Relaxed structures: amorphous SiO2/HfO2 with an oxide layer of 75% Nb and 25% U

Each slab has the added oxide between SiO2 below and HfO2 above. Learned potentials melted, quenched and relaxed it. DFT then relaxed only its middle, for up to 12 steps.

A slab (Hf24Nb6O117Si24U2), relaxed in r2SCAN:
173
Lattice="10.5 0 0 0 10.5 0 0 0 30" pbc="T T F"
O 0.204 5.249 5.208
O 2.096 7.242 5.341
O 9.776 2.42 5.463
O 7.37 8.236 5.546
O 7.091 1.838 5.608
O 10 7.893 5.564
O 4.869 7.239 5.677
O 8.949 10.359 5.672
Si 0.604 6.722 5.829
Si 10.411 3.842 6.045
Si 8.625 1.405 6.095
Si 8.78 8.806 6.145
O 4.255 3.054 6.213
Si 3.409 7.758 6.186
O 3.461 9.398 6.21
Si 6.324 7.329 6.399
Si 5.748 2.313 6.496
O 1.421 3.504 6.628
O 7.015 5.874 6.588
O 5.224 0.851 7.017
O 9.135 4.276 6.958
Si 2.862 2.906 7.135
Si 3.783 0.12 7.242
O 2.651 1.291 7.204
O 6.499 3.457 7.368
Si 7.624 4.631 7.412
O 0.657 6.54 7.446
O 8.755 1.414 7.738
O 3.221 7.095 7.664
O 8.639 8.682 7.793
O 6.136 8.044 7.862
Si 1.826 6.92 8.487
O 3.176 3.6 8.593
O 3.758 9.966 8.703
Si 7.291 8.768 8.753
O 7.843 4.937 8.976
O 7.026 10.352 9
Si 8.102 1.033 9.147
O 1.7 8.352 9.185
O 1.854 5.711 9.564
Si 2.978 4.565 9.845
Si 3.013 9.075 9.849
O 7.308 2.244 9.858
O 4.362 5.356 9.99
O 9.369 0.658 10.09
O 7.98 8.419 10.178
O 4.108 7.999 10.399
Si 7.599 5.475 10.488
O 6.392 6.559 10.678
Si 4.795 6.609 10.902
O 8.94 6.229 11.037
O 2.238 9.835 11.075
O 0.25 2.705 11.2
O 2.662 3.742 11.185
Si 8.959 7.826 11.315
Si 9.793 1.446 11.434
Si 7.186 2.661 11.422
O 0.003 8.348 11.379
O 7.276 4.259 11.493
Si 0.977 9.475 12.029
O 5.822 2.132 12.084
O 8.449 1.958 12.193
O 0.033 0.299 12.336
O 4.381 6.352 12.43
Nb 1.347 3.58 12.58
O 4.481 10.121 12.701
O 8.343 8.185 12.768
O 10.21 4.478 13.218
Nb 5.513 0.776 13.415
O 1.393 2.163 13.641
O 2.376 4.954 13.59
O 1.442 9.203 13.578
O 7.137 10.356 13.734
Si 3.764 5.778 13.809
Si 8.028 9.067 14.071
O 4.835 4.847 14.575
O 3.373 7.115 14.694
O 9.424 9.657 14.727
U 0.643 0.218 14.945
O 6.842 2.984 14.93
Nb 9.809 5.137 14.886
O 4.663 1.279 15.013
O 8.043 5.422 15
O 0.222 6.756 15.102
O 7.248 8.119 15.118
O 2.259 0.858 15.589
Nb 1.853 7.481 15.763
U 6.34 4.347 15.993
O 10.272 3.953 16.236
O 10.127 1.384 16.337
O 1.358 9.173 16.337
Nb 3.863 1.687 16.714
O 5.895 6.101 16.752
Nb 6.952 7.875 16.987
O 5.206 2.95 17.114
Si 9.775 2.723 17.236
O 2.545 2.874 17.221
O 2.245 6.624 17.251
O 7.289 9.692 17.31
O 8.179 2.934 17.491
O 8.37 7 17.601
O 3.791 0.316 17.942
O 0.046 2.746 18.651
O 6.297 8.023 18.979
O 3.608 4.89 19.085
O 3.699 8.238 19.105
O 6.369 1.379 19.238
Hf 2.207 3.337 19.151
O 1.09 5.044 19.188
O 1.154 8.318 19.185
O 6.434 4.773 19.283
O 8.85 4.853 19.28
Hf 2.484 9.9 19.334
Hf 7.482 10.106 19.266
Hf 2.478 6.574 19.421
O 1.788 1.264 19.465
Hf 7.736 3.09 19.547
O 8.945 0.849 19.639
Hf 7.801 6.534 19.671
O 8.717 8.575 19.809
O 3.883 2.858 20.427
Hf 0.069 1.488 20.606
Hf 4.964 4.728 20.62
Hf 10.278 4.788 20.711
Hf 5.03 8.226 20.658
Hf 5.089 1.315 20.763
Hf 10.42 8.215 20.76
O 3.859 10.131 20.782
O 3.92 6.527 20.948
O 9.148 3.04 21.002
O 1.213 3.196 21.128
O 9.218 6.52 21.092
O 6.417 9.961 21.076
O 0.899 10.057 21.123
O 6.356 3.045 21.208
O 1.235 6.609 21.171
O 6.425 6.62 21.182
O 0.004 1.322 22.829
O 5.252 1.321 22.83
O 0.003 4.821 22.826
O 5.252 4.822 22.831
O 0.002 8.327 22.828
O 5.253 8.32 22.828
O 2.531 1.325 23.023
O 7.781 1.319 23.029
O 2.531 4.824 23.025
O 7.779 4.818 23.025
O 2.53 8.326 23.02
O 7.78 8.322 23.026
Hf 1.417 3.075 23.311
Hf 6.665 3.068 23.315
Hf 1.417 6.576 23.308
Hf 6.666 6.57 23.313
Hf 1.414 10.076 23.309
Hf 6.666 10.071 23.314
Hf 4 1.322 24.415
Hf 9.254 1.32 24.417
Hf 4.003 4.823 24.416
Hf 9.254 4.82 24.412
Hf 4 8.324 24.412
Hf 9.253 8.323 24.414
O 0.048 3.074 24.785
O 2.855 3.075 24.84
O 5.297 3.071 24.788
O 8.107 3.071 24.842
O 0.049 6.575 24.782
O 2.857 6.576 24.835
O 5.299 6.575 24.788
O 8.108 6.57 24.837
O 0.044 10.076 24.784
O 2.85 10.075 24.839
O 5.291 10.071 24.782
O 8.102 10.072 24.847

A slab (Hf24Nb6O117Si24U2), relaxed in r2SCAN:
173
Lattice="10.5 0 0 0 10.5 0 0 0 30" pbc="T T F"
O 7.592 0.254 5.338
O 5.003 0.852 5.328
O 8.409 8.034 5.343
O 2.281 0.068 5.614
O 10.147 10.115 5.564
O 7.334 5.437 5.715
O 4.732 4.597 5.778
O 6.743 2.852 5.883
Si 8.635 9.6 5.865
Si 6.46 1.243 5.998
Si 3.574 0.929 6.126
O 3.147 2.494 6.081
O 2.041 4.934 6.051
O 9.927 5.965 6.148
Si 8.407 6.592 6.174
Si 6.264 4.363 6.333
Si 3.355 4.049 6.466
Si 0.918 10.482 6.512
Si 0.693 5.272 6.919
O 0.814 1.424 7.235
O 8.428 9.501 7.475
O 3.861 0.274 7.602
O 6.341 0.931 7.591
O 0.218 3.897 7.584
O 7.872 6.981 7.666
O 0.94 9.397 7.716
O 5.873 8.886 7.782
O 6.105 4.55 7.965
O 3.555 4.084 8.092
O 1.153 6.205 8.147
Si 7.405 8.448 8.17
Si 5.293 10.36 8.243
Si 0.314 2.493 8.325
O 9.287 2.164 8.718
Si 4.897 4.13 9.005
Si 0.649 9.305 9.29
Si 0.805 6.387 9.703
O 7.715 8.614 9.71
O 9.97 10.32 9.653
O 1.161 2.551 9.76
O 0.157 7.863 9.793
O 5.016 10.334 9.83
Si 9.109 1.136 9.944
O 4.675 5.52 9.882
O 5.094 2.964 10.123
O 2.002 9.61 10.127
O 10.106 5.44 10.249
O 7.598 0.857 10.436
O 2.157 6.204 10.539
Si 3.611 5.75 11.103
Si 7.501 8.24 11.245
O 9.762 1.749 11.283
Si 5.057 9.725 11.3
Si 0.804 2.224 11.363
O 5.88 8.347 11.408
Si 9.1 5.553 11.514
O 8.033 6.763 11.452
O 8.331 4.126 11.578
Si 4.699 3.159 11.743
Si 2.049 9.891 11.729
O 3.535 4.276 11.789
O 1.621 0.933 11.886
Si 7.494 0.451 12.021
O 3.658 9.684 12.125
O 4.099 6.805 12.201
O 8.16 9.456 12.156
O 5.912 0.187 12.309
O 4.095 1.867 12.442
O 0.771 3.403 12.488
O 6.03 3.631 12.575
O 1.241 8.778 12.566
Si 7.593 3.335 12.806
O 9.925 5.845 12.878
O 7.818 1.712 12.953
O 1.957 6.022 13.346
O 6.378 6.969 13.909
Nb 4.312 0.722 14.031
U 0.874 7.246 14.036
O 8.416 3.878 14.106
Nb 10.329 4.022 14.098
U 4.662 7.367 14.192
O 2.659 0.553 14.427
O 10.081 8.599 14.73
O 2.916 7.938 14.767
O 5.201 9.533 14.879
O 5.241 2.017 15.028
O 4.34 5.408 15.086
O 0.186 2.546 15.155
O 0.325 5.388 15.221
O 5.234 7.302 16.609
Nb 9.769 9.037 16.611
O 8.985 0.279 16.684
O 3.948 0.471 16.789
O 6.35 4.073 16.831
Nb 4.964 5.298 16.803
O 0.736 7.648 16.838
Hf 10.44 1.784 16.98
Hf 5.291 2.215 16.965
O 3.82 3.678 16.999
O 8.446 7.849 16.964
Hf 5.302 9.405 16.98
O 0.937 10.333 17.177
O 9.187 3.53 17.342
O 6.489 0.593 17.355
O 1.71 2.177 17.904
O 1.785 5.138 18.017
Hf 2.55 0.327 18.269
Nb 0.662 6.501 18.301
O 6.661 8.924 18.567
O 3.991 9.235 18.611
O 4.306 5.453 18.724
O 9.442 5.842 18.661
O 9.361 9.188 18.799
Hf 7.902 0.278 18.863
O 9.498 1.686 18.867
O 4.148 1.931 18.869
Hf 2.926 3.706 18.911
Nb 8.272 3.845 18.903
Hf 7.94 7.318 19.1
O 6.846 2.526 19.155
O 7.031 5.348 19.223
O 1.121 7.661 19.671
O 1.186 0.241 20.013
O 1.426 3.382 20.179
O 6.434 0.204 20.288
Hf 5.103 9.018 20.287
O 6.373 7.396 20.432
Hf 5.283 1.838 20.534
Hf 0.151 1.976 20.543
Hf 5.221 5.755 20.473
Hf 10.474 9.1 20.536
O 9.07 3.573 20.611
O 4.293 3.777 20.722
O 9.12 0.237 20.844
O 3.972 0.28 20.836
O 3.943 7.291 20.799
O 9.011 7.579 20.76
O 1.997 2.03 22.382
O 7.246 2.033 22.393
O 1.994 5.534 22.386
O 7.242 5.535 22.399
O 1.993 9.025 22.382
O 7.24 9.028 22.395
O 4.526 2.029 22.583
O 9.773 2.031 22.587
O 4.524 5.529 22.58
O 9.771 5.53 22.587
O 4.522 9.026 22.588
O 9.769 9.026 22.591
Hf 3.412 0.277 22.865
Hf 8.661 0.278 22.877
Hf 3.41 3.778 22.865
Hf 8.658 3.779 22.88
Hf 3.407 7.277 22.868
Hf 8.655 7.279 22.881
Hf 0.751 2.027 23.971
Hf 5.995 2.027 23.977
Hf 0.745 5.527 23.973
Hf 5.99 5.528 23.98
Hf 0.749 9.025 23.972
Hf 5.994 9.026 23.98
O 2.044 0.275 24.336
O 7.291 0.28 24.348
O 2.044 3.774 24.339
O 2.044 7.28 24.346
O 4.848 0.279 24.399
O 10.104 0.279 24.4
O 4.847 3.781 24.397
O 7.29 3.775 24.354
O 10.103 3.781 24.401
O 4.847 7.275 24.399
O 7.29 7.282 24.36
O 10.101 7.275 24.404

A slab (Hf24Nb6O117Si24U2), relaxed in r2SCAN:
173
Lattice="10.5 0 0 0 10.5 0 0 0 30" pbc="T T F"
O 1.678 7.81 5.173
O 2.26 10.498 5.406
O 1.025 2.388 5.616
O 9.948 6.637 5.639
O 1.518 5.007 5.671
O 4.038 8.484 5.825
O 7.526 5.428 5.944
Si 2.509 8.99 5.931
Si 1.042 6.544 5.955
Si 2.102 1.363 6.281
O 3.497 2.172 6.271
O 5.747 3.474 6.346
O 5.216 6.1 6.306
O 5.687 0.768 6.431
Si 0.705 3.779 6.391
O 9.637 4.157 6.364
Si 9.001 5.64 6.493
Si 6.244 4.941 6.792
Si 4.938 7.596 6.834
Si 4.978 2.168 6.886
O 6.199 8.6 7.106
O 2.074 9.091 7.484
O 1.365 6.654 7.554
Si 6.011 10.142 7.573
O 1.629 1.094 7.83
O 0.963 3.523 7.993
O 8.922 6.267 7.985
O 7.383 0.137 8.24
O 4.189 7.248 8.202
O 9.574 1.588 8.29
O 6.573 4.87 8.399
O 4.911 2.234 8.529
Si 1.471 7.997 8.479
Si 0.591 2.062 8.633
O 4.709 10.22 8.598
O 10.448 8.305 8.906
Si 8.236 1.189 9.108
Si 9.356 7.148 9.255
O 7.403 2.528 9.393
Si 4.594 1 9.59
Si 6.722 3.947 9.726
Si 3.951 7.519 9.825
O 2.336 7.718 9.814
O 8.086 7.864 9.994
O 0.842 2.264 10.199
O 3.155 1.05 10.294
O 9.959 6.106 10.366
O 8.779 0.513 10.489
O 5.344 3.781 10.564
O 4.577 6.273 10.626
O 7.704 4.752 10.693
O 4.5 8.766 10.711
O 5.647 0.617 10.789
Si 1.784 1.269 11.089
O 0.875 10.429 11.204
O 2.896 4.487 11.319
Si 4.484 4.865 11.418
Si 8.93 5.424 11.441
Si 8.067 8.109 11.621
Si 9.793 10.48 11.636
Si 5.383 9.733 11.658
O 6.738 8.922 12.038
O 9.354 8.989 12.047
O 9.775 4.21 12.139
O 8.293 6.648 12.326
O 1.944 2.084 12.453
U 1.288 4.141 12.637
O 9.713 0.945 12.935
O 5.148 4.898 12.902
O 4.635 10.2 13.029
O 0.704 6.063 13.348
O 2.732 4.467 13.81
Si 5.233 5.34 14.485
O 0.772 3.128 14.582
O 4.431 6.758 14.568
Nb 10.053 1.568 14.695
Nb 4.558 0.449 14.808
O 6.772 5.62 14.921
O 6.181 1.281 15.007
O 1.98 8.032 14.965
O 3.215 1.703 15.058
O 8.508 2.252 15.163
Nb 0.301 6.406 15.174
O 9.337 5.247 15.364
Hf 2.653 3.546 15.648
O 4.537 4.298 15.551
O 10.426 0.177 15.807
O 10.092 7.913 15.923
O 4.293 9.512 15.88
Si 7.855 5.345 16.113
O 1.764 5.611 16.102
U 3.321 7.528 16.144
Nb 6.917 2.108 16.689
O 7.396 3.925 16.754
O 1.535 3 17.221
O 5.181 1.489 17.337
O 8.067 6.409 17.271
O 8.13 0.985 17.355
O 4.618 6.932 17.398
Hf 0.228 9.245 17.39
O 1.905 7.957 17.737
O 1.489 0.243 17.933
Nb 1.482 1.908 18.7
O 10.139 7.727 18.87
O 9.708 10.124 18.929
O 3.332 2.533 19.036
O 6.785 2.492 18.965
O 3.732 10.392 19.025
O 10.122 2.349 19.063
O 10.196 5.203 19.127
O 6.642 5.189 19.192
O 3.144 5.469 19.16
O 6.674 7.703 19.185
O 6.6 0.021 19.3
Nb 4.988 1.259 19.299
Hf 1.31 6.449 19.329
Hf 8.375 6.506 19.281
Hf 8.397 1.189 19.437
Hf 5.069 6.446 19.38
O 1.472 2.837 20.584
Hf 6.732 3.824 20.644
Hf 10.147 3.845 20.641
Hf 3.217 3.946 20.617
O 1.552 8.005 20.557
O 4.637 8.009 20.578
Hf 10.152 9.099 20.635
Hf 6.622 9.075 20.656
Hf 3.111 9.414 20.672
O 4.983 2.679 20.755
O 8.475 7.963 20.83
O 8.437 2.694 20.897
O 4.923 5.229 21.1
O 8.43 5.237 21.052
O 1.406 5.296 21.092
O 1.377 10.493 21.052
O 8.458 10.48 21.116
O 4.917 0.044 21.163
O 3.171 4.105 22.764
O 6.673 4.105 22.765
O 10.173 4.106 22.767
O 3.172 9.355 22.752
O 6.67 9.357 22.753
O 10.173 9.36 22.751
O 3.171 1.381 22.947
O 10.172 1.386 22.948
O 10.173 6.632 22.947
O 6.672 1.381 22.951
O 3.172 6.629 22.958
O 6.673 6.629 22.956
Hf 1.421 0.267 23.234
Hf 4.921 0.265 23.233
Hf 8.422 0.268 23.233
Hf 1.421 5.514 23.247
Hf 4.922 5.515 23.248
Hf 8.423 5.514 23.249
Hf 3.172 2.847 24.343
Hf 6.672 2.847 24.345
Hf 10.172 2.848 24.347
Hf 3.172 8.103 24.34
Hf 6.673 8.104 24.339
Hf 10.173 8.102 24.334
O 1.423 4.14 24.719
O 4.921 4.14 24.718
O 8.421 4.14 24.721
O 1.421 9.393 24.705
O 4.92 9.394 24.706
O 8.419 9.393 24.702
O 1.422 1.698 24.765
O 4.92 1.698 24.763
O 8.422 1.698 24.767
O 1.417 6.953 24.769
O 4.923 6.953 24.772
O 8.426 6.954 24.769

A slab (Hf24Nb6O117Si24U2), relaxed in r2SCAN:
173
Lattice="10.5 0 0 0 10.5 0 0 0 30" pbc="T T F"
O 0.426 2.668 5.204
O 3.056 2.138 5.326
O 5.72 2.302 5.269
O 8.345 2.953 5.356
O 6.562 4.777 5.835
Si 6.883 3.196 5.964
Si 4.426 1.811 6.117
Si 9.728 3.36 6.064
Si 1.737 2.535 6.16
O 10.031 4.957 6.19
O 4.343 6.039 6.159
O 3.531 8.483 6.237
O 1.696 6.511 6.338
O 4.562 0.267 6.493
Si 3.181 6.99 6.739
O 1.871 3.975 6.928
Si 5.746 5.693 6.883
Si 0.891 5.282 7.03
O 1.403 1.349 7.236
O 6.633 6.939 7.371
Si 4.098 9.515 7.36
O 4.299 2.592 7.54
O 6.863 2.815 7.559
O 9.836 2.84 7.619
O 9.449 0.381 8.094
Si 0.095 1.511 8.191
O 5.412 4.876 8.245
O 5.341 8.984 8.249
Si 5.512 3.273 8.359
O 3.284 7.019 8.374
O 7.892 8.933 8.421
O 2.936 9.624 8.512
O 0.522 5.616 8.568
Si 6.588 8.017 8.576
O 7.027 0.878 8.998
Si 8.257 10.354 9.024
Si 2.741 8.212 9.369
O 1.175 7.897 9.678
O 0.44 1.506 9.785
O 5.656 2.903 9.894
Si 0.319 6.537 9.887
O 9.242 6.861 9.944
O 4.785 0.456 10.095
O 6.656 7.454 10.091
Si 6.112 1.364 10.209
O 8.398 10.23 10.62
O 3.542 8.066 10.769
Si 7.985 7.056 10.934
O 2.352 0.256 11.005
Si 0.836 0.735 11.168
O 0.719 5.848 11.341
Si 3.861 0.562 11.406
O 7.601 5.621 11.585
O 6.605 1.49 11.726
O 0.07 9.89 11.661
O 4.041 2.069 11.992
Si 8.987 9.69 12.02
O 8.448 8.123 12.088
Si 3.716 8.413 12.349
O 0.678 1.791 12.366
O 4.377 9.901 12.422
Nb 5.616 2.693 12.922
Si 0.575 5.361 12.883
Si 7.921 4.907 12.984
O 4.706 7.304 13.075
O 2.32 8.465 13.145
O 7.446 3.41 13.164
O 1.484 4.074 13.197
O 8.601 0.018 13.342
O 5.045 4.471 13.301
O 9.509 5.014 13.261
Si 1.214 2.542 13.682
O 0.794 6.4 14.125
O 2.597 1.876 14.202
O 7.261 5.884 14.16
O 5.253 1.598 14.371
Nb 5.362 6.153 14.419
O 10.11 8.7 14.524
O 10.486 2.436 14.769
Si 3.799 1.161 15.036
Hf 9.482 0.236 15.136
O 3.599 10.08 15.121
U 1.751 8.802 15.175
O 0.954 0.094 15.445
U 9.583 6.741 15.399
O 3.118 7.463 15.647
O 4.704 4.825 15.828
O 5.532 7.306 15.838
O 1.883 3.625 16.19
O 3.953 1.974 16.448
O 8.178 7.145 16.398
O 0.549 7.471 16.486
O 8.752 9.706 16.588
Hf 0.023 3.114 16.756
Nb 3.595 3.787 16.83
O 9.546 4.853 16.813
O 9.318 1.577 16.925
Nb 4.312 8.335 17.125
O 5.465 9.708 17.147
O 2.489 9.351 17.341
O 2.628 5.419 17.731
Hf 8.93 0.054 18.346
O 1.154 1.474 18.438
O 4.653 6.865 18.455
O 7.225 1.24 18.665
O 4.309 3.764 18.675
O 0.363 3.892 18.806
O 3.882 1.04 18.907
O 7.424 3.946 18.873
O 7.439 6.43 18.855
O 0.321 6.501 18.92
O 0.288 9.554 18.921
O 7.452 9.237 18.952
Nb 2.172 10.438 19.012
Hf 9.07 5.247 19.116
O 3.992 9.137 19.052
Hf 5.73 10.454 19.142
Hf 5.829 5.249 19.227
Nb 1.773 5.334 19.275
O 9.308 1.434 20.097
Hf 0.506 2.441 20.329
Hf 7.498 2.505 20.288
Hf 3.99 2.467 20.37
O 2.364 6.697 20.448
Hf 4.117 7.756 20.439
Hf 7.503 7.853 20.391
Hf 0.283 8.077 20.352
O 9.175 6.673 20.626
O 2.187 1.365 20.711
O 5.713 1.421 20.65
O 2.21 3.966 20.68
O 2.11 9.245 20.702
O 5.663 3.95 20.82
O 9.204 3.946 20.779
O 5.732 6.581 20.76
O 5.72 9.177 20.841
O 9.168 9.165 20.884
O 0.445 2.811 22.481
O 3.947 2.811 22.478
O 7.455 2.809 22.481
O 0.445 8.062 22.471
O 3.946 8.063 22.471
O 7.45 8.058 22.473
O 0.445 0.089 22.665
O 3.949 0.089 22.667
O 7.448 0.086 22.662
O 0.443 5.336 22.673
O 3.944 5.335 22.674
O 7.447 5.335 22.674
Hf 2.192 4.222 22.964
Hf 5.695 4.223 22.965
Hf 9.195 4.218 22.968
Hf 2.195 9.475 22.951
Hf 5.697 9.472 22.955
Hf 9.196 9.469 22.951
Hf 0.445 1.554 24.061
Hf 3.948 1.558 24.06
Hf 7.448 1.551 24.06
Hf 0.444 6.81 24.057
Hf 3.943 6.811 24.058
Hf 7.446 6.808 24.06
O 2.197 2.849 24.435
O 5.695 2.849 24.435
O 9.196 2.846 24.443
O 2.192 8.102 24.423
O 5.692 8.103 24.429
O 9.195 8.101 24.429
O 2.196 0.407 24.48
O 5.7 0.407 24.483
O 9.194 0.402 24.481
O 2.192 5.661 24.488
O 5.695 5.663 24.487
O 9.193 5.659 24.49

A slab (Hf24Nb6O117Si24U2), relaxed in r2SCAN:
173
Lattice="10.5 0 0 0 10.5 0 0 0 30" pbc="T T F"
O 8.34 2.939 5.138
O 9.342 5.638 5.378
O 2.795 9.296 5.569
O 4.373 0.968 5.726
O 0.444 3.66 5.737
O 0.24 7.899 5.702
Si 9.357 4.074 5.824
O 2.63 5.498 5.843
O 7.881 7.636 6.099
O 5.598 9.187 6.149
Si 9.432 7.019 6.245
O 2.979 3.093 6.343
O 5.832 3.13 6.267
Si 4.148 9.952 6.274
O 5.072 6.774 6.436
Si 1.552 8.604 6.441
Si 7.42 2.819 6.547
Si 1.805 4.212 6.468
Si 4.413 2.364 6.575
Si 6.339 7.835 6.713
Si 3.541 6.37 6.891
O 8.438 3.956 7.223
O 2.469 7.542 7.306
O 0.802 9.751 7.305
O 7.462 1.465 7.48
O 9.897 6.681 7.786
O 1.189 4.68 7.925
O 3.784 10.035 7.866
O 4.423 2.023 8.163
O 3.766 5.393 8.166
O 6.7 7.83 8.29
Si 0.62 0.262 8.544
O 9.77 1.144 8.531
O 1.883 1.278 8.545
Si 3.447 0.871 8.728
Si 0.252 5.694 8.786
Si 8.202 1.289 8.934
O 5.987 4.361 9.365
Si 4.652 5.304 9.532
O 9.712 4.786 9.652
O 0.493 9.707 9.748
O 7.69 10.467 9.666
O 7.766 2.48 9.909
O 1.095 6.505 9.938
Si 6.646 7.463 9.859
O 5.216 6.73 10.047
O 7.977 6.618 10.165
O 3.554 0.415 10.284
Si 6.736 3.524 10.555
O 3.773 4.71 10.745
Si 8.837 5.447 10.846
O 6.724 8.616 10.987
Si 7.639 9.932 11.192
Si 0.265 9.709 11.333
O 2.796 2.497 11.531
O 5.536 2.914 11.468
O 7.732 4.437 11.482
Si 0.858 6.737 11.542
Si 2.759 0.894 11.632
O 9.19 9.79 11.696
O 1.215 0.424 11.837
Si 4.028 3.501 11.79
O 9.922 6.03 11.915
O 0.768 8.306 11.908
O 6.952 0.309 12.341
O 2.083 6.286 12.505
O 3.581 0.404 12.915
O 3.978 3.833 13.347
O 0.657 3.463 13.794
O 3.243 8.443 13.805
Si 2.618 6.957 13.903
O 8.899 1.744 13.969
Hf 7.134 0.641 14.264
Nb 4.235 9.995 14.428
O 3.879 6.131 14.476
O 6.066 9.182 14.573
O 5.346 1.131 14.694
Si 4.132 4.567 14.762
O 1.349 6.862 14.933
O 0.756 10.375 14.903
U 10.175 2.749 15.099
O 9.144 5.089 15.062
O 5.543 4.239 15.422
O 6.739 6.686 15.432
O 2.988 4.165 15.843
Hf 7.372 4.787 15.896
O 3.348 10.089 16.019
O 7.886 10.19 15.963
O 1.621 2.067 16.127
O 7.658 2.574 16.079
Hf 10.422 6.397 16.139
Nb 7.035 8.326 16.172
U 1.226 10.441 16.649
O 9.856 1.345 16.702
O 0.374 4.342 16.741
O 8.703 7.618 16.833
O 0.463 8.533 17.063
Nb 7.979 1.258 17.394
Nb 2.237 3.41 17.387
O 5.738 8.501 17.507
O 8.101 4.856 17.691
O 6.306 0.711 18.032
O 3.302 2.065 18.138
O 0.359 6.347 18.156
O 3.535 4.598 18.359
O 1.341 0.011 18.573
Hf 9.764 4.729 18.744
O 8.357 2.48 18.784
Hf 9.955 8.21 18.827
O 8.757 9.926 18.789
O 0.865 3.298 18.951
O 3.392 7.05 18.967
O 3.873 9.968 19.032
O 5.887 6.525 19.153
Nb 4.742 8.316 19.171
Hf 4.795 1.332 19.265
O 5.646 3.223 19.339
O 8.894 6.534 19.537
Nb 4.889 4.944 19.554
O 0.997 8.364 20.211
O 6.272 8.676 20.371
Hf 2.241 10.256 20.538
O 6.384 1.188 20.646
Hf 7.463 2.963 20.573
Hf 2.198 6.769 20.607
Hf 7.336 6.853 20.639
Hf 7.821 10.236 20.578
O 9.324 4.055 20.72
O 6.719 4.906 20.836
O 1.183 5.121 20.785
O 1.058 1.216 21.012
O 3.704 1.159 20.986
Hf 0.752 3.144 20.959
O 3.848 5.173 21.062
O 3.585 8.385 21.087
O 8.768 8.454 21.094
O 8.866 1.389 21.155
O 2.426 3.123 22.722
O 7.678 3.123 22.712
O 2.428 6.622 22.724
O 7.679 6.622 22.712
O 2.426 10.125 22.723
O 7.677 10.124 22.713
O 4.952 3.118 22.918
O 10.205 3.12 22.913
O 4.952 6.618 22.916
O 10.206 6.62 22.911
O 4.952 10.118 22.918
O 10.204 10.118 22.914
Hf 3.839 1.369 23.21
Hf 9.091 1.369 23.198
Hf 3.839 4.868 23.209
Hf 9.091 4.869 23.197
Hf 3.84 8.368 23.208
Hf 9.092 8.368 23.197
Hf 1.174 3.118 24.305
Hf 6.428 3.118 24.299
Hf 1.174 6.618 24.305
Hf 6.428 6.617 24.299
Hf 1.174 10.118 24.305
Hf 6.428 10.117 24.3
O 0.028 1.369 24.726
O 2.469 1.372 24.682
O 5.282 1.368 24.731
O 7.721 1.371 24.67
O 0.027 4.87 24.727
O 2.468 4.869 24.681
O 5.281 4.868 24.73
O 7.721 4.87 24.668
O 0.027 8.367 24.727
O 2.469 8.371 24.679
O 5.281 8.367 24.73
O 7.72 8.37 24.667
